Relaxed surfaces of Si (Cmcm)

Miller indices refer to the conventional cell with roughly a = 3.8 Å, b = 10.7 Å, c = 12.7 Å. A slab's termination, or an adsorbate's site, needn't be the most stable one. Unless it was free, the lattice is the bulk crystal's, which may come from another functional.

A (001) slab (Si12), relaxed in r2SCAN:
12
Lattice="3.8296 0 0 1.9148 5.3535 0 0 0 24.0416" pbc="T T F"
Si 3.83 4.608 6.946
Si 3.83 0.34 7.662
Si 3.83 2.612 8.187
Si 1.915 2.731 9.567
Si 1.915 5.033 9.986
Si 1.915 0.737 10.846
Si 1.915 0.737 13.196
Si 1.915 5.033 14.056
Si 1.915 2.731 14.474
Si 3.83 2.612 15.855
Si 3.83 0.34 16.38
Si 3.83 4.608 17.096

A (243) slab (Si96), relaxed in r2SCAN:
96
Lattice="13.1644 0 0 -3.2401 13.506 0 0 0 25.0784" pbc="T T F"
Si 0.006 0.14 7.369
Si 7.859 9.654 7.405
Si 5.694 10.547 7.412
Si 1.579 11.545 7.494
Si 2.001 3.515 7.707
Si 3.206 7.183 7.685
Si -0.196 9.908 7.679
Si 6.3 1.703 7.867
Si 3.774 5.014 8.041
Si 2.141 1.183 8.122
Si 8.058 5.171 8.103
Si 9.367 11.357 8.194
Si 4.382 0.291 8.349
Si 5.971 4.037 8.328
Si 1.086 8.09 8.321
Si 8.251 7.482 8.587
Si 4.654 8.732 8.622
Si 9.449 3.592 8.863
Si -2.149 9.979 9.126
Si 8.33 1.564 9.207
Si 12.15 0.979 9.348
Si 0.464 4.403 9.281
Si 7.112 11.24 9.251
Si 1.417 10.391 9.532
Si 11.631 3.265 9.72
Si 6.324 7.762 9.873
Si 6.844 13.502 9.916
Si 1.966 2.785 10.116
Si 0.53 6.627 10.056
Si 9.921 8.109 10.114
Si 3.247 9.287 10.482
Si 4.449 0.485 10.726
Si 5.943 3.919 10.711
Si -0.613 10.712 10.741
Si 0.726 0.924 10.949
Si 6.793 9.768 11.04
Si -1.452 7.11 11.219
Si 3.992 2.735 11.258
Si 7.574 2.298 11.354
Si 5.966 6.123 11.504
Si -0.748 12.922 11.488
Si 2.154 7.461 11.589
Si 8.634 8.8 12.036
Si 6.362 0.413 12.101
Si 11.475 3.323 12.125
Si 4.756 10.169 12.137
Si 6.716 13.466 12.302
Si -0.954 9.123 12.406
Si 3.99 6.576 12.672
Si 9.485 2.233 12.777
Si 11.445 5.53 12.941
Si -0.085 1.78 12.977
Si 7.566 6.899 13.043
Si 4.725 12.375 12.954
Si 0.882 8.238 13.49
Si 3.784 2.777 13.59
Si 10.234 9.576 13.574
Si 8.627 13.401 13.725
Si -0.955 12.964 13.821
Si 4.489 8.589 13.859
Si 9.407 5.931 14.039
Si 5.55 1.269 14.13
Si 3.649 4.987 14.337
Si 1.827 1.708 14.353
Si 10.258 11.78 14.367
Si -0.211 6.412 14.596
Si 6.28 7.59 14.965
Si 2.506 9.072 15.023
Si 1.07 12.914 14.963
Si 9.357 2.197 15.162
Si 9.876 7.937 15.205
Si 4.569 12.434 15.358
Si 1.619 5.308 15.546
Si 7.29 1.214 15.73
Si 9.089 4.459 15.827
Si 2.572 11.296 15.798
Si 11.111 0.628 15.872
Si 5.185 5.72 15.952
Si 6.751 12.107 16.215
Si -1.618 6.967 16.457
Si 7.95 8.217 16.491
Si 1.894 1.902 16.729
Si 1.95 7.608 16.758
Si 10.23 11.662 16.75
Si 6.833 4.342 16.884
Si 4.135 1.01 16.957
Si 8.142 10.528 16.976
Si -0.738 10.685 17.037
Si -0.024 0.489 17.211
Si 3.232 5.79 17.399
Si -0.17 8.516 17.394
Si 1.035 12.184 17.372
Si 1.457 4.154 17.585
Si 6.27 2.053 17.71
Si 10.507 5.152 17.667
Si 8.342 6.045 17.673

A (113) slab (Si48), relaxed in r2SCAN:
48
Lattice="5.6856 0 0 -1.8165 16.6615 0 0 0 24.1446" pbc="T T F"
Si -0.052 7.55 7.04
Si 0.026 9.921 7.321
Si -0.061 13.991 7.647
Si 1.559 15.615 7.902
Si 3.87 15.565 8.148
Si 4.578 2.629 8.158
Si 1.933 7.306 8.246
Si 0.543 1.152 8.33
Si 4.096 6.54 8.484
Si 1.97 9.582 8.508
Si 2.849 1.129 8.561
Si 4.18 10.153 9.113
Si 4.523 4.501 9.556
Si 0.326 13.527 9.969
Si 4.565 8.106 10.227
Si 1.093 7.343 10.498
Si 3.257 15.527 10.497
Si 4.362 11.962 10.584
Si 3.2 0.293 10.778
Si 2.456 13.339 10.918
Si 0.667 5.035 10.956
Si 2.843 4.195 11.194
Si -0.257 15.371 11.355
Si 2.964 7.779 11.903
Si 3.248 2.133 12.242
Si -1.033 11.203 12.789
Si 3.37 5.717 12.951
Si -0.14 4.877 13.188
Si 1.94 13.235 13.226
Si 3.013 9.619 13.366
Si 5.12 2.569 13.647
Si 1.139 11.047 13.648
Si 0.034 14.611 13.561
Si 1.647 1.806 13.918
Si 4.07 13.046 14.176
Si 1.689 5.411 14.589
Si 0.216 16.42 15.032
Si 4.242 0.329 15.637
Si 3.363 8.783 15.583
Si 2.116 3.371 15.661
Si -0.016 8.76 15.814
Si 4.28 2.606 15.899
Si 1.635 7.283 15.986
Si 0.526 11.008 15.996
Si 2.837 10.958 16.243
Si -1.229 12.582 16.497
Si -1.316 16.652 16.824
Si 0.579 2.362 17.105

A (011) slab (Si36), relaxed in r2SCAN:
36
Lattice="3.8296 0 0 0 16.5899 0 0 0 24.9751" pbc="T T F"
Si 0 1.868 7.235
Si 0 8.478 7.516
Si 0 12.968 7.651
Si 1.915 9.577 8.001
Si 0 4.119 8.156
Si 1.915 1.072 8.321
Si 1.915 11.839 8.444
Si 0 6.441 8.64
Si 1.915 3.263 9.219
Si 0 14.52 9.395
Si 1.915 15.825 9.75
Si 1.915 6.426 10.007
Si 1.915 11.866 10.879
Si 1.915 4.391 11.245
Si 0 13.149 11.331
Si 1.915 7.71 11.944
Si 1.915 16.157 12.124
Si 1.915 10.053 12.376
Si 0 4.453 12.599
Si 0 14.939 12.851
Si 0 6.796 13.031
Si 1.915 1.357 13.645
Si 0 10.115 13.73
Si 0 2.64 14.097
Si 0 8.08 14.968
Si 0 15.271 15.225
Si 1.915 16.576 15.58
Si 0 11.243 15.756
Si 1.915 8.065 16.335
Si 0 2.667 16.531
Si 0 13.434 16.654
Si 1.915 10.387 16.819
Si 0 4.929 16.975
Si 1.915 1.538 17.324
Si 1.915 6.028 17.459
Si 1.915 12.638 17.74

A (154) slab (Si84), relaxed in r2SCAN:
84
Lattice="10.9691 0 0 2.401 14.7132 0 0 0 25.0365" pbc="T T F"
Si 8.027 0.039 7.379
Si 2.149 0.512 7.514
Si 2.038 4.167 7.506
Si 6.094 11.22 7.805
Si 4.571 7.598 7.905
Si 2.606 6.33 8.148
Si 7.937 9.868 8.071
Si 8.815 2.188 8.178
Si 3.283 2.378 8.188
Si 10.424 9.624 8.339
Si 10.932 3.524 8.486
Si 4.262 9.884 8.547
Si 5.941 13.494 8.506
Si 6.903 7.807 8.64
Si 11.551 7.486 8.732
Si 8.211 14.369 8.743
Si 1.963 10.543 8.992
Si 0.601 1.355 9.214
Si 11.993 14.627 9.259
Si 5.196 1.811 9.458
Si 10.484 5.57 9.668
Si 7.375 2.617 10.029
Si 8.274 6.401 10.015
Si 2.223 12.65 10.026
Si 5.36 8.641 10.238
Si 3.885 6.722 10.253
Si 12.143 8.976 10.512
Si 4.538 13.247 10.461
Si 9.961 9.729 10.671
Si 8.874 13.742 10.898
Si 8.214 0.599 11.056
Si 1.728 0.775 11.182
Si 7.222 4.658 11.162
Si 3.949 1.56 11.5
Si 5.051 5.316 11.686
Si 8.708 8.035 11.683
Si 11.551 5.704 11.834
Si 2.227 7.396 11.766
Si 9.842 11.773 11.77
Si 12.063 12.424 12.087
Si 6.559 8.77 12.315
Si 5.563 12.708 12.523
Si 7.289 14.337 12.513
Si 3.892 3.562 12.721
Si 11.758 14.62 12.95
Si 9.869 6.628 13.202
Si 0.61 0.559 13.266
Si 8.224 4.936 13.271
Si 1.743 4.297 13.354
Si 5.4 7.015 13.351
Si 6.503 10.772 13.536
Si 3.229 7.673 13.875
Si 8.723 11.556 13.854
Si 2.237 11.733 13.981
Si 3.978 13.302 14.138
Si 0.49 2.603 14.366
Si 9.277 3.356 14.525
Si 8.315 13.798 14.576
Si 5.091 3.69 14.799
Si 6.566 5.609 14.783
Si 2.177 5.931 15.021
Si 3.076 9.714 15.007
Si 10.629 14.395 15.011
Si 10.936 6.762 15.369
Si 5.255 10.52 15.579
Si 9.85 10.976 15.822
Si 11.828 12.418 15.777
Si 8.488 1.789 16.045
Si 9.869 4.846 16.305
Si 4.641 12.675 16.293
Si 3.548 4.525 16.396
Si 6.189 2.447 16.489
Si 6.911 13.551 16.53
Si 10.489 8.807 16.55
Si 10.996 2.708 16.698
Si 7.169 9.953 16.848
Si 7.845 6.002 16.888
Si 12.606 10.143 16.859
Si 2.514 2.463 16.965
Si 5.881 4.733 17.132
Si 4.357 1.111 17.231
Si 8.413 8.164 17.531
Si 8.302 11.819 17.523
Si 2.425 12.293 17.657

A (152) slab (Si72), relaxed in r2SCAN:
72
Lattice="10.9691 0 0 -4.284 13.2121 0 0 0 24.3408" pbc="T T F"
Si -0.412 3.183 6.889
Si 3.014 10.301 7.037
Si 5.399 4.026 7.612
Si 7.146 5.5 7.79
Si -2.006 12.179 7.941
Si 6.898 7.699 8.006
Si 4.744 8.718 8.021
Si 6.739 12.124 8.14
Si -0.329 1.197 8.237
Si 8.692 3.844 8.275
Si 1.172 9.538 8.29
Si 1.521 3.634 8.449
Si 1.957 1.227 8.726
Si 6.73 2.459 8.764
Si 3.591 4.825 8.862
Si -0.983 10.39 9.118
Si 5.345 10.617 9.276
Si 3.105 11.351 9.299
Si 3.894 7.113 9.551
Si -2.662 8.666 9.656
Si 1.737 7.938 9.853
Si 7.366 0.445 9.973
Si 4.797 3.225 10.213
Si 9.581 1.205 10.298
Si 9.387 3.556 10.464
Si 0.646 4.253 10.623
Si 3.177 1.501 10.656
Si 6.524 9.589 11.007
Si 2.065 10.037 10.996
Si 0.534 6.552 11.29
Si -0.114 10.782 11.318
Si -1.633 7.488 11.487
Si 4.9 7.896 11.569
Si 1.589 2.625 12.023
Si -0.11 13.02 11.952
Si 6.33 0.666 12.089
Si -0.224 1.069 12.317
Si 6.004 3.028 12.252
Si 8.16 3.885 12.389
Si 3.151 9.01 12.771
Si -1.286 9.417 12.854
Si 8.164 6.124 13.023
Si 7.516 10.353 13.051
Si 5.985 6.868 13.345
Si 1.526 7.317 13.334
Si 9.158 2.193 13.685
Si -3.565 12.652 13.717
Si 2.947 0.137 13.877
Si 2.753 2.489 14.042
Si 7.537 0.469 14.128
Si 4.968 3.249 14.368
Si 6.313 8.968 14.487
Si -0.257 8.24 14.685
Si 4.156 9.793 14.79
Si 4.945 5.554 15.042
Si 2.705 6.288 15.065
Si -1.935 6.516 15.223
Si 4.459 12.081 15.479
Si 5.604 1.235 15.577
Si -0.592 2.467 15.614
Si 10.813 0.06 15.892
Si 1.695 2.496 16.104
Si 6.878 7.368 16.05
Si -0.642 13.061 16.066
Si 1.311 4.782 16.201
Si 3.306 8.188 16.32
Si 1.153 9.206 16.334
Si -0.913 4.727 16.399
Si 0.904 11.406 16.551
Si 2.651 12.88 16.729
Si 5.036 6.605 17.303
Si 1.778 0.51 17.452

A (134) slab (Si72), relaxed in r2SCAN:
72
Lattice="7.8522 0 0 3.354 16.4212 0 0 0 25.5985" pbc="T T F"
Si 1.624 4.193 6.769
Si 6.658 0.374 7.115
Si 2.043 6.368 7.604
Si 8.51 15.095 7.744
Si 6.191 6.038 7.753
Si 2.967 10.919 7.768
Si 7.398 4.097 7.879
Si 9.653 13.061 7.924
Si 3.134 14.955 8.097
Si 8.043 7.425 8.563
Si 4.896 11.906 8.569
Si 6.51 2.083 8.807
Si 2.81 3.89 8.787
Si 4.043 5.933 8.79
Si 4.877 14.113 9.358
Si 7.033 15.009 9.58
Si 4.37 2.425 9.784
Si 6.768 11.191 9.773
Si 7.513 5.586 9.898
Si 8.256 13.031 9.879
Si 8.155 9.276 10.045
Si 2.471 10.298 10.075
Si 1.294 4.061 10.622
Si 7.792 2.123 10.832
Si 5.33 5.88 10.769
Si 3.665 0.481 10.948
Si 9.918 12.299 11.311
Si 4.169 13.375 11.491
Si 4.69 3.831 11.691
Si 3.986 9.61 11.776
Si 5.507 11.423 11.777
Si 1.513 0.746 11.872
Si 5.366 7.732 12.161
Si 7.513 8.661 12.239
Si 2.562 4.166 12.629
Si 6.289 2.446 12.666
Si 4.957 0.507 12.933
Si 4.186 15.208 12.969
Si 7.087 10.713 13.359
Si 9.233 11.643 13.437
Si 1.881 2.207 13.726
Si 9.092 7.951 13.821
Si 2.762 9.764 13.822
Si 9.909 15.543 13.907
Si 2.578 5.999 14.108
Si 4.682 7.076 14.288
Si 7.58 2.472 14.651
Si 3.453 0.83 14.766
Si 9.269 13.494 14.83
Si 5.453 15.314 14.976
Si 4.276 9.077 15.523
Si 6.444 10.098 15.553
Si 6.343 6.343 15.719
Si 7.087 13.789 15.7
Si 6.875 0.528 15.814
Si 7.832 8.183 15.825
Si 7.566 4.365 16.018
Si 1.871 5.262 16.24
Si 4.736 0.87 16.791
Si 10.556 13.441 16.809
Si 3.937 15.485 16.812
Si 1.851 7.468 17.03
Si 6.557 11.949 17.036
Si 3.613 4.419 17.501
Si 4.947 6.313 17.675
Si 7.201 15.278 17.719
Si 3.781 8.455 17.83
Si 8.409 13.336 17.845
Si 6.089 4.279 17.855
Si 4.704 13.006 17.995
Si 4.588 2.579 18.483
Si 5.124 15.181 18.83

A (111) slab (Si36), relaxed in r2SCAN:
36
Lattice="5.6856 0 0 1.2897 13.1753 0 0 0 23.2969" pbc="T T F"
Si 0.042 0.185 6.955
Si 1.45 8.698 7.429
Si 6.011 5.051 7.896
Si 1.328 11.029 7.887
Si 3.146 7.37 8.025
Si 2.033 0.624 8.053
Si 5.456 7.31 8.297
Si 4.234 1.435 8.429
Si 2.485 5.235 8.769
Si 4.395 3.78 9.017
Si 3.289 11.697 8.954
Si 5.425 11.099 9.58
Si 4.594 0.116 10.361
Si 5.776 7.414 10.685
Si 1.956 6.004 10.993
Si 2.386 12.662 10.951
Si 5.851 9.652 11.346
Si 4.682 3.973 11.421
Si 4.11 6.242 11.876
Si 2.941 0.563 11.951
Si 1.15 4.211 12.304
Si 2.01 10.728 12.346
Si 3.016 2.801 12.612
Si 4.198 10.099 12.936
Si 4.657 12.291 13.717
Si 4.397 6.435 14.28
Si 6.793 11.693 14.343
Si 0.622 4.98 14.528
Si 4.557 8.78 14.868
Si 3.336 2.905 15
Si 1.074 9.591 15.244
Si 5.645 2.845 15.272
Si 2.781 5.164 15.401
Si 3.068 12.36 15.41
Si 1.657 1.516 15.868
Si 3.065 10.03 16.342

A (136) slab (Si84), relaxed in r2SCAN with the first 31 atoms held:
84
Lattice="7.8522 0 0 1.1049 20.1493 0 0 0 25.0289" pbc="T T F"
Si 8.614 17.147 10.472
Si 3.011 10.547 10.615
Si 6.633 19.96 10.569
Si 4.17 1.76 10.66
Si 6.971 5.268 10.846
Si 3.279 6.98 11.129
Si 4.573 8.959 11.318
Si 0.881 10.672 11.601
Si 4.841 5.392 11.831
Si 3.683 14.18 11.786
Si 2.324 16.129 11.878
Si 8.195 18.941 11.975
Si 5.813 15.117 12.114
Si 3.831 17.93 12.211
Si 8.062 8.517 12.257
Si 2.473 19.879 12.302
Si 4.17 3.238 12.488
Si 0.478 4.95 12.771
Si 1.772 6.929 12.96
Si 5.932 8.642 13.243
Si 0.881 12.15 13.428
Si 2.04 3.363 13.473
Si 7.375 14.099 13.52
Si 5.394 16.911 13.617
Si 3.011 13.088 13.756
Si 5.26 6.487 13.899
Si 1.03 15.9 13.853
Si 7.524 17.849 13.944
Si 1.368 1.208 14.13
Si 5.528 2.92 14.413
Si 6.822 4.9 14.602
Si 2.99 0.011 6.639
Si 6.297 11.583 6.613
Si 0.981 15.38 7.088
Si 1.843 2.082 7.151
Si 0.591 4.053 7.339
Si 2.074 5.875 7.302
Si 4.942 0.743 7.602
Si 3.126 3.945 7.768
Si 4.911 10.032 7.75
Si 0.66 11.285 7.861
Si 1.416 17.799 8.345
Si 2.559 9.757 8.412
Si 1.565 13.448 8.533
Si 7.95 19.888 8.527
Si 4.916 2.818 8.685
Si 7.227 14.485 8.683
Si 3.496 19.014 8.708
Si 5.716 12.582 8.834
Si 0.397 1.624 9.027
Si 2.016 7.46 9.109
Si 7.03 3.641 9.163
Si 6.05 9.005 9.512
Si 7.226 11.047 9.818
Si 3.506 12.782 9.891
Si 7.687 7.44 10.123
Si 6.541 16.148 10.175
Si 5.123 18.114 10.186
Si 2.083 0.665 10.29
Si 3.085 6.555 14.909
Si 5.891 10.19 14.993
Si 7.106 1.273 15.14
Si 4.662 12.195 15.098
Si 2.55 14.842 15.314
Si 8.011 11.051 15.399
Si 2.348 4.412 15.602
Si 6.085 14.06 15.577
Si 4.582 16.012 15.632
Si 7.695 19.217 15.816
Si 3.042 1.068 15.851
Si 4.138 3.044 16.293
Si 1.932 9.95 16.365
Si 7.996 13.103 16.527
Si 8.06 4.649 16.657
Si 4.011 18.07 16.722
Si 2.919 7.981 16.828
Si 4.431 9.778 16.794
Si 3.234 11.787 16.991
Si 5.657 19.777 16.955
Si 1.828 18.747 17.14
Si 1.151 0.858 17.22
Si 7.286 2.417 17.238
Si 2.078 13.874 17.51
Si 5.097 1.832 18.172

A (045) slab (Si144), relaxed in r2SCAN:
144
Lattice="7.6592 0 0 1.9148 36.8624 0 0 0 24.167" pbc="T T F"
Si 2.566 33.752 6.618
Si 5.072 33.844 6.632
Si 3.858 17.289 7.101
Si 1.938 23.379 7.075
Si 5.765 23.381 7.098
Si 7.703 14.689 7.332
Si 3.857 15.035 7.349
Si 7.686 16.935 7.299
Si 3.758 6.654 7.438
Si 1.938 26.264 7.362
Si 5.76 26.261 7.36
Si 3.85 24.792 7.471
Si 7.681 24.787 7.462
Si 3.785 2.086 7.903
Si 7.614 2.12 7.917
Si 2.703 11.519 7.939
Si 2.031 13.717 7.996
Si 5.701 13.739 7.988
Si 4.896 11.596 8.165
Si 2.251 32.144 8.22
Si 5.857 32.281 8.211
Si 1.879 3.221 8.322
Si 5.69 3.229 8.32
Si 7.63 6.491 8.408
Si 5.503 5.515 8.589
Si 2.011 17.036 8.585
Si 5.707 17.053 8.586
Si 2.079 5.49 8.66
Si 1.812 34.748 8.727
Si 5.438 34.778 8.797
Si 7.69 8.666 9.033
Si 3.805 8.248 9.175
Si 3.792 0.233 9.31
Si 7.654 0.222 9.275
Si 5.632 9.732 9.294
Si 1.938 22.486 9.329
Si 5.751 22.486 9.349
Si 7.856 31.723 9.347
Si 2.049 9.813 9.359
Si 3.842 23.739 9.643
Si 7.674 23.719 9.639
Si 4.053 31.698 9.586
Si 1.938 26.693 9.722
Si 5.735 26.692 9.719
Si 7.482 34.002 9.87
Si 1.969 15.073 9.966
Si 5.739 15.09 9.969
Si 3.613 34.003 10.109
Si 1.994 18.374 10.48
Si 5.779 18.376 10.495
Si 5.732 0.399 10.608
Si 1.881 0.41 10.654
Si 7.664 25.761 10.699
Si 2.024 20.707 10.837
Si 3.835 25.738 10.774
Si 5.788 20.71 10.861
Si 5.72 5.849 10.997
Si 1.916 28.672 10.981
Si 5.753 28.667 10.982
Si 7.666 30.043 11.016
Si 1.948 5.838 11.067
Si 7.669 7.195 11.11
Si 3.842 29.996 11.129
Si 3.836 7.205 11.283
Si 7.688 15.215 11.303
Si 3.85 15.204 11.386
Si 5.723 10.269 11.582
Si 7.719 17.579 11.611
Si 1.945 10.265 11.697
Si 3.878 17.567 11.67
Si 7.592 35.27 11.872
Si 3.748 35.315 12.003
Si 7.749 20.982 12.107
Si 3.905 21.026 12.237
Si 5.708 1.867 12.436
Si 7.642 9.171 12.401
Si 1.867 1.856 12.497
Si 3.862 9.164 12.518
Si 5.738 4.231 12.72
Si 1.899 4.219 12.804
Si 5.751 12.229 12.818
Si 1.919 12.239 12.992
Si 7.64 13.595 13.038
Si 7.655 26.3 12.992
Si 3.868 13.584 13.106
Si 3.831 26.253 13.105
Si 1.922 27.624 13.142
Si 5.745 27.629 13.141
Si 5.71 35.586 13.248
Si 7.662 30.559 13.347
Si 9.473 35.589 13.273
Si 3.834 30.536 13.422
Si 3.853 19.034 13.5
Si 7.703 19.023 13.455
Si 3.807 1.058 13.611
Si 7.591 1.06 13.627
Si 7.883 22.291 14.005
Si 3.848 4.345 14.137
Si 7.618 4.361 14.141
Si 4.015 22.292 14.242
Si 1.9 29.604 14.398
Si 5.763 29.605 14.402
Si 7.446 24.596 14.534
Si 3.825 32.58 14.478
Si 7.656 32.56 14.474
Si 7.543 9.626 14.739
Si 3.958 9.699 14.805
Si 1.931 19.208 14.833
Si 5.793 19.198 14.799
Si 3.643 24.57 14.771
Si 1.902 33.814 14.786
Si 5.748 33.814 14.763
Si 5.782 11.186 14.926
Si 1.903 10.769 15.067
Si 6.059 21.514 15.316
Si 7.506 13.942 15.444
Si 2.027 21.544 15.383
Si 3.881 2.382 15.519
Si 7.573 2.397 15.522
Si 4.083 13.916 15.514
Si 1.955 12.943 15.696
Si 3.896 16.202 15.787
Si 7.706 16.21 15.785
Si 5.642 24.011 15.908
Si 1.59 24.148 15.899
Si 4.683 7.848 15.961
Si 3.892 5.698 16.115
Si 7.563 5.714 16.114
Si 6.878 7.906 16.131
Si 1.971 17.31 16.189
Si 5.801 17.346 16.206
Si 7.648 31.51 16.647
Si 5.827 12.777 16.666
Si 3.816 31.515 16.656
Si 1.9 2.506 16.801
Si 5.733 4.4 16.757
Si 1.893 4.75 16.781
Si 1.9 30.037 16.759
Si 5.738 30.042 16.761
Si 5.728 2.146 17.008
Si 1.9 32.924 17.041
Si 5.732 32.922 17.016
Si 6.425 22.444 17.484
Si 1.272 22.536 17.497

A (043) slab (Si120), relaxed in r2SCAN with the first 42 atoms held:
120
Lattice="7.6592 0 0 1.9148 30.0047 0 0 0 25.025" pbc="T T F"
Si 1.915 28.793 10.495
Si 5.744 28.793 10.495
Si 3.83 21.392 10.653
Si 7.659 21.392 10.653
Si 3.83 4.928 10.769
Si 7.659 4.928 10.769
Si 1.915 3.669 11.382
Si 5.744 3.669 11.382
Si 3.83 17.209 11.498
Si 7.659 17.209 11.498
Si 1.915 9.808 11.656
Si 5.744 9.808 11.656
Si 3.83 13.062 11.768
Si 7.659 13.062 11.768
Si 1.915 18.495 11.95
Si 5.744 18.495 11.95
Si 3.83 28.653 11.851
Si 7.659 28.653 11.851
Si 3.83 6.537 12.462
Si 7.659 6.537 12.462
Si 1.915 11.97 12.645
Si 5.744 11.97 12.645
Si 3.83 26.384 12.561
Si 7.659 26.384 12.561
Si 3.83 15.224 12.756
Si 7.659 15.224 12.756
Si 1.915 7.822 12.914
Si 5.744 7.822 12.914
Si 3.83 21.363 13.03
Si 7.659 21.363 13.03
Si 1.915 20.104 13.643
Si 5.744 20.104 13.643
Si 1.915 3.64 13.759
Si 5.744 3.64 13.759
Si 1.915 26.243 13.917
Si 5.744 26.243 13.917
Si 3.83 29.497 14.029
Si 7.659 29.497 14.029
Si 1.915 15.083 14.112
Si 5.744 15.083 14.112
Si 3.83 4.926 14.211
Si 7.659 4.926 14.211
Si 1.905 10.048 6.864
Si 7.703 2.007 7.069
Si 6.409 26.087 7.102
Si 8.935 26.056 7.098
Si 5.727 14.481 7.256
Si 1.902 14.279 7.507
Si 4.603 6.894 7.694
Si 6.808 7.009 7.715
Si 5.703 10.195 7.695
Si 1.801 3.636 7.867
Si 5.932 3.484 7.96
Si 3.712 9.024 8.047
Si 7.724 9.098 8.043
Si 3.801 15.321 8.122
Si 7.655 15.309 8.129
Si 1.887 18.828 8.15
Si 1.91 12.058 8.206
Si 3.914 4.747 8.282
Si 5.726 12.419 8.343
Si 1.631 24.126 8.31
Si 5.617 24.226 8.317
Si 7.643 5.006 8.446
Si 3.583 17.416 9.045
Si 5.724 18.317 8.976
Si 7.865 17.403 9.057
Si 0.053 0.773 9.216
Si 3.652 23.44 9.38
Si 1.992 26.631 9.368
Si 5.952 26.619 9.38
Si 7.449 23.391 9.495
Si 3.785 12.153 9.616
Si 7.685 12.162 9.611
Si 3.848 0.919 9.746
Si 1.897 2.097 9.673
Si 5.841 2.006 9.762
Si 1.916 20.065 10.162
Si 5.745 20.206 10.206
Si 3.847 9.886 10.276
Si 7.64 9.899 10.286
Si 3.953 25.62 10.316
Si 7.812 25.591 10.43
Si 3.787 23.083 14.502
Si 7.592 22.969 14.73
Si 1.886 12.836 14.812
Si 5.791 12.836 14.809
Si 5.976 1.693 14.984
Si 1.865 28.427 14.98
Si 5.771 28.439 14.989
Si 2.112 1.623 15.058
Si 1.863 24.249 15.175
Si 5.663 24.254 15.21
Si 2.158 7.655 15.352
Si 5.515 7.651 15.351
Si 7.667 6.787 15.476
Si 2.031 20.211 16.012
Si 0.153 0.828 16.128
Si 4.133 0.918 16.133
Si 3.841 12.649 16.088
Si 5.739 20.243 16.053
Si 3.832 6.198 16.218
Si 7.668 12.939 16.215
Si 1.989 9.741 16.316
Si 5.686 9.733 16.324
Si 1.853 16.004 16.319
Si 5.869 16.009 16.329
Si 3.875 21.679 16.363
Si 7.749 21.416 16.549
Si 3.86 14.891 16.686
Si 2.764 18.121 16.681
Si 4.971 18.134 16.684
Si 7.665 10.685 16.856
Si 3.838 10.651 17.291
Si 8.986 28.926 17.273
Si 6.451 28.96 17.285
Si 2.805 23.714 17.384
Si 7.688 15.001 17.511
Si 8.125 23.612 17.469
Si 5.171 23.729 17.549

A (010) slab (Si24), relaxed in r2SCAN with the first 10 atoms held:
24
Lattice="3.8296 0 0 0 12.6722 0 0 0 22.5909" pbc="T T F"
Si 1.915 1.148 9.308
Si 1.915 5.188 9.308
Si 1.915 7.484 9.922
Si 1.915 11.524 9.922
Si 0 1.993 10.377
Si 0 4.343 10.377
Si 1.915 7.032 12.213
Si 1.915 11.976 12.213
Si 0 0.696 12.37
Si 0 5.64 12.37
Si 1.915 1.21 6.884
Si 1.915 5.127 6.884
Si 0 6.463 7.293
Si 0 12.545 7.293
Si 0 8.315 8.84
Si 0 10.694 8.84
Si 1.915 8.356 14.151
Si 1.915 10.652 14.151
Si 0 0.952 14.773
Si 0 5.385 14.773
Si 1.915 2.084 15.283
Si 1.915 4.252 15.283
Si 0 7.675 15.295
Si 0 11.334 15.295
